Relaxed surfaces of Ir8B8I (C2/m)

Miller indices refer to the conventional cell with roughly a = 7.9 Å, b = 8.0 Å, c = 16.1 Å, beta = 97.0°. A slab's termination, or an adsorbate's site, needn't be the most stable one. Unless it was free, the lattice is the bulk crystal's, which may come from another functional.

A (001) slab (16 B, 2 I and 16 Ir atoms), relaxed in r2SCAN:
34
Lattice="5.5448 0 0 -0.0644 5.5444 0 0 0 29.523" pbc="T T F"
I 2.06 2.084 7.159
B 2.06 2.084 9.341
B 4.801 4.857 9.728
Ir 0.696 0.704 10.321
Ir 3.444 0.716 10.323
Ir 0.676 3.452 10.323
Ir 3.424 3.464 10.321
B 4.832 2.084 11.186
B 2.028 4.856 11.186
B 3.458 0.698 12.421
B 0.658 3.466 12.421
Ir 2.057 2.081 13.257
Ir 4.83 2.082 13.322
Ir 2.026 4.854 13.322
Ir 4.798 4.854 13.26
B 0.685 0.693 14.166
B 3.429 3.469 14.164
B 2.052 2.076 15.359
B 4.795 4.851 15.357
Ir 3.455 0.69 16.201
Ir 0.65 3.462 16.201
Ir 0.683 0.691 16.263
Ir 3.423 3.463 16.266
B 4.822 2.078 17.102
B 2.022 4.846 17.102
B 3.453 0.688 18.337
B 0.648 3.46 18.337
Ir 2.056 2.08 19.202
Ir 4.804 2.092 19.199
Ir 2.036 4.828 19.199
Ir 4.784 4.84 19.202
B 0.68 0.688 19.795
B 3.42 3.46 20.182
I 3.42 3.46 22.364
